Relaxed crystal structures

NaLi2In6 (Immm), relaxed in r2SCAN:
{"group": "Immm", "cell": {"a": 3.592, "b": 8.392, "c": 14.338}, "sites": [["Na", "2a", 0, 0, 0], ["Li", "4j", 0.5, 0, 0.3616], ["In", "4h", 0, 0.1702, 0.5], ["In", "8l", 0, 0.3261, 0.321]]}

Na8Li16In48N (C2/m), no spin, relaxed in r2SCAN:
{"group": "C2/m", "cell": {"a": 14.533, "b": 28.625, "c": 11.102, "beta": 130.96}, "sites": [["N", "2a", 0, 0, 0], ["Na", "2c", 0, 0, 0.5], ["Na", "2d", 0, 0.5, 0.5], ["Na", "4i", 0.2515, 0, 0.5027], ["Na", "8j", 0.1146, 0.2512, 0.98], ["Li", "4g", 0, 0.0689, 0], ["Li", "4g", 0, 0.5714, 0], ["Li", "8j", 0.256, 0.0679, 0.0003], ["Li", "8j", 0.3879, 0.1825, 0.5259], ["Li", "8j", 0.1144, 0.1823, 0.4758], ["In", "4i", 0.2101, 0, 0.176], ["In", "4i", 0.9618, 0, 0.1704], ["In", "4i", 0.4695, 0, 0.1689], ["In", "4i", 0.7012, 0, 0.1723], ["In", "8j", 0.2869, 0.091, 0.327], ["In", "8j", 0.5321, 0.0891, 0.3255], ["In", "8j", 0.7906, 0.091, 0.3219], ["In", "8j", 0.0417, 0.089, 0.3302], ["In", "8j", 0.0845, 0.1608, 0.1742], ["In", "8j", 0.336, 0.1611, 0.1746], ["In", "8j", 0.5854, 0.1601, 0.1758], ["In", "8j", 0.8443, 0.1607, 0.173], ["In", "8j", 0.1853, 0.2503, 0.3302], ["In", "8j", 0.3954, 0.2507, 0.3305]]}

Na8Li16In48N (Fmmm), no spin, relaxed in r2SCAN:
{"group": "Fmmm", "cell": {"a": 14.425, "b": 16.808, "c": 28.656}, "sites": [["N", "4a", 0, 0, 0], ["Na", "8h", 0, 0.2514, 0], ["Na", "8e", 0.25, 0.25, 0], ["Na", "16n", 0.1248, 0, 0.2514], ["Li", "8i", 0, 0, 0.0688], ["Li", "8i", 0, 0, 0.5714], ["Li", "16n", 0.2556, 0, 0.0679], ["Li", "32p", 0.1245, 0.2507, 0.1811], ["In", "16o", 0.1235, 0.0864, 0], ["In", "16o", 0.3847, 0.085, 0], ["In", "32p", 0.1226, 0.1648, 0.0897], ["In", "32p", 0.3705, 0.1618, 0.0899], ["In", "16m", 0, 0.0868, 0.1607], ["In", "16m", 0, 0.5876, 0.1601], ["In", "32p", 0.2449, 0.0869, 0.1606], ["In", "16m", 0, 0.1648, 0.2502], ["In", "16k", 0.25, 0.1649, 0.25]]}
